Relaxed surfaces of FePd3Sc4Sb4 (P-43m)

Miller indices refer to the conventional cell with roughly a = 6.3 Å. A slab's termination, or an adsorbate's site, needn't be the most stable one. Unless it was free, the lattice is the bulk crystal's, which may come from another functional.

A (100) slab (4 Fe, 12 Pd, 16 Sb and 16 Sc atoms, net moment 6.6 μB), relaxed in r2SCAN+rVV10 with the first 20 atoms held:
48
Lattice="8.8958 0 0 0 8.8958 0 0 0 27.4805" pbc="T T F"
Sb 0 2.142 12.11
Sb 4.448 2.306 12.11
Sb 4.448 6.59 12.11
Sb 0 6.754 12.11
Sc 2.242 0 12.18
Sc 6.654 0 12.18
Sc 2.206 4.448 12.18
Sc 6.69 4.448 12.18
Pd 2.224 2.224 13.74
Pd 6.672 2.224 13.74
Pd 2.224 6.672 13.74
Pd 6.672 6.672 13.74
Sc 0 2.242 15.3
Sc 4.448 2.206 15.3
Sc 0 6.654 15.3
Sc 4.448 6.69 15.3
Sb 2.142 0 15.371
Sb 6.754 0 15.371
Sb 2.306 4.448 15.371
Sb 6.59 4.448 15.371
Pd 2.224 2.224 7.722
Pd 2.224 6.672 7.722
Sb 6.74 0 9.021
Sb 6.603 4.448 9.021
Sb 2.123 0 9.065
Sc 4.592 2.215 9.073
Sc 8.752 2.233 9.073
Sb 2.325 4.448 9.065
Sc 4.592 6.681 9.073
Sc 8.752 6.663 9.073
Pd 4.421 0 10.608
Fe 8.883 0 10.582
Pd 0.027 4.448 10.608
Fe 4.461 4.448 10.582
Fe 0.034 0 16.905
Pd 4.437 0 16.866
Pd 0.011 4.448 16.866
Fe 4.414 4.448 16.905
Sc 2.254 0 18.443
Sc 6.67 0 18.366
Sc 2.194 4.448 18.443
Sc 6.674 4.448 18.366
Sb 0.112 2.138 18.463
Sb 4.336 2.31 18.463
Sb 4.336 6.585 18.463
Sb 0.112 6.758 18.463
Pd 6.672 2.224 19.742
Pd 6.672 6.672 19.742

A (100) slab (2 Fe, 6 Pd, 8 Sb and 8 Sc atoms, net moment 3.2 μB), relaxed in r2SCAN+rVV10 with the first 12 atoms held:
24
Lattice="6.2903 0 0 0 6.2903 0 0 0 25.9206" pbc="T T F"
Fe 0 0 10.595
Pd 3.145 3.145 10.595
Sb 4.776 1.514 12.11
Sb 1.514 4.776 12.11
Sc 1.585 1.585 12.18
Sc 4.705 4.705 12.18
Pd 3.145 0 13.74
Pd 0 3.145 13.74
Sc 4.705 1.585 15.3
Sc 1.585 4.705 15.3
Sb 1.514 1.514 15.371
Sb 4.776 4.776 15.371
Pd 3.145 0 7.639
Pd 0 3.145 7.639
Sb 1.505 1.505 9.044
Sb 4.785 4.785 9.044
Sc 4.708 1.582 9.082
Sc 1.582 4.708 9.082
Fe 0 0 16.907
Pd 3.145 3.145 16.867
Sc 1.573 1.573 18.406
Sc 4.718 4.718 18.406
Sb 4.778 1.512 18.453
Sb 1.512 4.778 18.453

A (110) slab (3 Fe, 9 Pd, 12 Sb and 12 Sc atoms, net moment 5.6 μB), relaxed in r2SCAN+rVV10 with the first 12 atoms held:
36
Lattice="6.2903 0 0 0 8.8958 0 0 0 26.102" pbc="T T F"
Pd 0 0 11.898
Sc 4.705 2.206 11.898
Sb 1.514 2.306 11.898
Fe 0 4.448 11.898
Sb 1.514 6.59 11.898
Sc 4.705 6.69 11.898
Sb 4.776 4.448 14.04
Sc 1.585 0 14.104
Pd 3.145 2.224 14.122
Sc 1.585 4.448 14.14
Pd 3.145 6.672 14.122
Sb 4.776 0 14.204
Sb 1.612 2.205 7.33
Sb 1.612 6.691 7.33
Fe 0.194 0 7.458
Sc 4.753 2.173 7.53
Sc 4.753 6.723 7.53
Pd 0.008 4.448 7.567
Sb 4.8 0 9.588
Sc 1.583 4.448 9.632
Sc 1.59 0 9.687
Pd 3.176 2.219 9.691
Sb 4.76 4.448 9.744
Pd 3.176 6.676 9.691
Sb 1.499 2.135 16.341
Pd 0.031 4.448 16.333
Sb 1.499 6.761 16.341
Fe 6.288 0 16.382
Sc 4.708 2.246 16.354
Sc 4.708 6.649 16.354
Pd 3.181 2.251 18.434
Sc 1.627 4.448 18.441
Pd 3.181 6.645 18.434
Sc 1.634 0 18.485
Sb 4.868 0 18.577
Sb 4.836 4.448 18.755

A (210) slab (8 Fe, 24 Pd, 32 Sb and 32 Sc atoms, net moment 15.4 μB), relaxed in r2SCAN+rVV10:
96
Lattice="12.5805 0 0 0 14.0654 0 0 0 26.1524" pbc="T T F"
Fe 0.092 0.12 7.617
Pd 3.22 7.175 7.679
Sb 7.918 2.04 8.042
Sb 1.692 2.084 7.989
Sb 4.973 9.159 8.108
Sb 11.098 9.084 8.172
Sc 10.951 2.062 8.311
Sc 8.056 8.929 8.338
Sc 1.583 9.063 8.278
Sc 4.947 1.888 8.378
Pd 12.547 4.13 8.948
Pd 6.31 4.138 8.955
Pd 3.144 11.16 8.953
Pd 9.4 11.217 8.963
Sb 11.01 13.334 9.427
Sb 1.456 6.338 9.519
Sb 4.734 13.311 9.466
Sc 4.745 6.363 9.625
Sb 7.811 6.363 9.561
Sc 10.923 6.383 9.551
Sc 7.783 13.448 9.551
Sc 1.627 13.379 9.674
Pd 3.158 1.408 10.315
Pd 9.415 1.368 10.345
Fe 6.297 8.439 10.273
Fe 12.548 8.408 10.262
Sc 1.535 3.504 10.94
Sc 7.841 3.5 10.943
Sb 1.462 10.468 10.943
Sc 4.677 10.534 10.949
Sb 7.755 10.489 10.939
Sc 10.96 10.529 10.943
Sb 4.733 3.506 11.04
Sb 11.013 3.488 11.065
Pd 3.114 5.626 11.65
Pd 9.426 5.617 11.683
Pd 6.283 12.655 11.666
Pd 12.554 12.651 11.663
Sb 4.745 7.773 12.319
Sb 11.041 7.762 12.314
Sc 4.69 0.682 12.372
Sc 10.979 0.681 12.394
Sb 1.475 0.795 12.418
Sb 7.764 0.773 12.432
Sc 1.553 7.716 12.369
Sc 7.844 7.715 12.388
Fe 6.244 2.812 13.073
Fe 12.534 2.814 13.08
Pd 3.1 9.848 13.08
Pd 9.39 9.844 13.072
Sb 7.765 4.832 13.735
Sb 1.474 4.853 13.721
Sc 4.688 4.945 13.759
Sc 10.981 4.944 13.78
Sb 4.751 11.93 13.839
Sb 11.035 11.919 13.834
Sc 1.554 11.977 13.764
Sc 7.843 11.975 13.784
Pd 3.136 0.01 14.47
Pd 9.404 0 14.502
Pd 6.263 7.04 14.489
Pd 12.573 7.036 14.487
Sb 4.723 2.138 15.088
Sb 11.024 2.12 15.113
Sc 1.551 2.127 15.209
Sc 7.825 2.122 15.212
Sb 1.465 9.203 15.214
Sc 4.67 9.162 15.21
Sb 7.752 9.224 15.209
Sc 10.968 9.157 15.203
Pd 9.448 4.218 15.837
Pd 3.125 4.258 15.808
Fe 0.006 11.253 15.879
Fe 6.258 11.284 15.89
Sc 7.917 6.313 16.479
Sc 11.036 13.329 16.527
Sc 1.493 6.244 16.602
Sb 1.521 13.328 16.591
Sc 4.633 13.309 16.601
Sb 7.746 13.354 16.634
Sb 4.72 6.358 16.725
Sb 11.025 6.381 16.686
Pd 0.019 1.488 17.197
Pd 6.256 1.496 17.205
Pd 3.11 8.474 17.189
Pd 9.434 8.531 17.199
Sc 4.66 3.564 17.841
Sc 11.238 3.739 17.774
Sc 1.766 10.762 17.814
Sc 7.874 10.628 17.875
Sb 11.264 10.533 18.044
Sb 4.808 10.608 17.98
Sb 1.628 3.586 18.11
Sb 7.982 3.542 18.164
Fe 6.383 5.506 18.535
Pd 9.51 12.516 18.474

A (310) slab (6 Fe, 18 Pd, 24 Sb and 24 Sc atoms, net moment 11.1 μB), relaxed in r2SCAN+rVV10 with the first 30 atoms held:
72
Lattice="6.2903 0 0 0 19.8915 0 0 0 26.8668" pbc="T T F"
Sc 1.585 2.992 11.428
Fe 0 7.957 11.444
Sb 4.776 12.966 11.371
Pd 0 17.902 11.444
Sb 4.776 2.947 11.518
Sc 1.585 12.922 11.46
Pd 3.145 4.973 12.439
Sb 1.514 9.872 12.402
Sc 4.705 9.962 12.447
Pd 3.145 14.919 12.439
Sc 4.705 19.876 12.431
Sb 1.514 0.074 12.476
Fe 0 1.989 13.433
Sc 1.585 6.954 13.449
Sb 4.776 6.999 13.36
Pd 0 11.935 13.433
Sc 1.585 16.916 13.417
Sb 4.776 16.871 13.507
Sb 1.514 3.905 14.391
Sc 4.705 3.994 14.436
Pd 3.145 8.951 14.428
Sc 4.705 13.908 14.42
Pd 3.145 18.897 14.428
Sb 1.514 13.998 14.465
Sb 4.776 1.031 15.349
Sc 1.585 0.987 15.439
Pd 0 5.967 15.423
Sc 1.585 10.948 15.407
Fe 0 15.913 15.423
Sb 4.776 10.904 15.496
Sb 4.887 14.855 7.472
Fe 0.119 0.073 7.614
Sc 1.773 14.73 7.598
Pd 0.016 10.064 7.678
Sb 1.687 1.992 8.261
Sb 1.603 12.013 8.451
Sc 4.693 12.019 8.483
Pd 3.171 16.833 8.546
Sc 4.778 1.908 8.581
Pd 3.135 7.007 8.654
Sb 4.775 18.879 9.305
Fe 0.033 13.917 9.448
Pd 0.037 3.886 9.516
Sb 4.791 8.898 9.475
Sc 1.593 8.978 9.514
Sc 1.632 18.908 9.546
Sb 1.505 15.848 10.41
Sc 4.719 15.898 10.432
Pd 3.175 0.988 10.484
Sb 1.471 6.017 10.452
Sc 4.716 5.962 10.487
Pd 3.172 10.935 10.466
Pd 3.174 3.005 16.357
Sc 4.701 7.962 16.44
Pd 3.169 12.932 16.376
Sb 1.473 17.838 16.434
Sc 4.707 17.884 16.386
Sb 1.483 8.019 16.462
Pd 0.041 0.107 17.331
Sc 1.531 4.875 17.412
Fe 0.012 9.986 17.416
Sc 1.545 14.844 17.38
Sb 4.856 14.895 17.415
Sb 4.728 5.01 17.51
Sc 4.928 2.239 18.226
Pd 3.146 16.769 18.187
Pd 3.137 7.052 18.312
Sc 4.728 11.941 18.353
Sb 1.511 11.972 18.382
Sb 1.688 2.046 18.512
Sc 1.802 9.252 19.219
Sb 4.85 9.086 19.37
